Relaxed structures from a DFT study of these cases:
- the sublimation Nb4Cl16F4(s) → Nb4Cl16F4(g); molecular crystal, 1 formula unit per primitive cell
- the sublimation 1/4 Nb4Cl16F4(s) → NbCl4F(g); molecular crystal, 1 formula unit per primitive cell
- gaseous Nb4Cl16F4 in the saturated vapor over solid Nb4Cl16F4; molecular crystal, 1 formula unit per primitive cell
- gaseous NbCl4F in the saturated vapor over solid Nb4Cl16F4; molecular crystal, 1 formula unit per primitive cell
- gaseous NbCl4F, the monomer of Nb4Cl16F4; 1 formula unit per primitive cell

They can include metastable forms, forms that only their symmetry keeps from distorting, and reference structures, such as a clean host or a free molecule. Many lattices were held, and may come from another functional.

The crystal (Nb4Cl16F4), relaxed in rev-vdW-DF2 with the lattice free:
{"group": "P-1", "cell": {"a": 8.146, "b": 9.033, "c": 9.825, "alpha": 77.03, "beta": 67.71, "gamma": 69.66}, "sites": [["Cl", "2i", 0.038, 0.3056, 0.1403], ["Cl", "2i", 0.1136, 0.1441, 0.4889], ["Cl", "2i", 0.1682, 0.5335, 0.3224], ["Cl", "2i", 0.2364, 0.251, 0.7382], ["Cl", "2i", 0.2772, 0.8806, 0.2201], ["Cl", "2i", 0.3572, 0.7123, 0.5772], ["Cl", "2i", 0.3761, 0.4757, 0.9009], ["Cl", "2i", 0.4695, 0.8296, 0.8273], ["F", "2i", 0.1011, 0.9706, 0.7957], ["F", "2i", 0.121, 0.7769, 0.0471], ["Nb", "2i", 0.0206, 0.7935, 0.2747], ["Nb", "2i", 0.2439, 0.73, 0.8248]]}

A free molecule (16 Cl, 4 F and 4 Nb atoms), relaxed in rev-vdW-DF2:
24
pbc="F F F"
Cl -0.261 -3.483 3.223
Cl 2.208 -1.207 4.031
Cl -0.944 -0.162 3.339
Cl 2.094 -2.607 0.942
Cl -0.349 -2.944 -1.81
Cl -3.545 -2.002 -2.451
Cl -3.387 -0.499 0.587
Cl -2.785 -3.832 0.378
Cl 0.349 2.944 1.81
Cl 3.545 2.002 2.451
Cl 3.387 0.499 -0.587
Cl 2.785 3.832 -0.378
Cl 0.261 3.483 -3.223
Cl -2.208 1.207 -4.031
Cl 0.944 0.162 -3.339
Cl -2.094 2.607 -0.942
F -0.672 -1.613 0.794
F 1.269 0.175 1.429
F -1.269 -0.175 -1.429
F 0.672 1.613 -0.794
Nb 0.649 -1.563 2.418
Nb -2.11 -1.945 -0.691
Nb 2.11 1.945 0.691
Nb -0.649 1.563 -2.418

A free molecule (4 Cl, 1 F and 1 Nb atoms), relaxed in rev-vdW-DF2:
6
pbc="F F F"
F 0.876 1.452 -0.937
Cl 1.506 0.305 1.68
Cl -1.03 -1.707 1.101
Cl 0.531 -1.332 -1.769
Cl -1.905 1.246 -0.052
Nb 0.021 0.035 -0.023
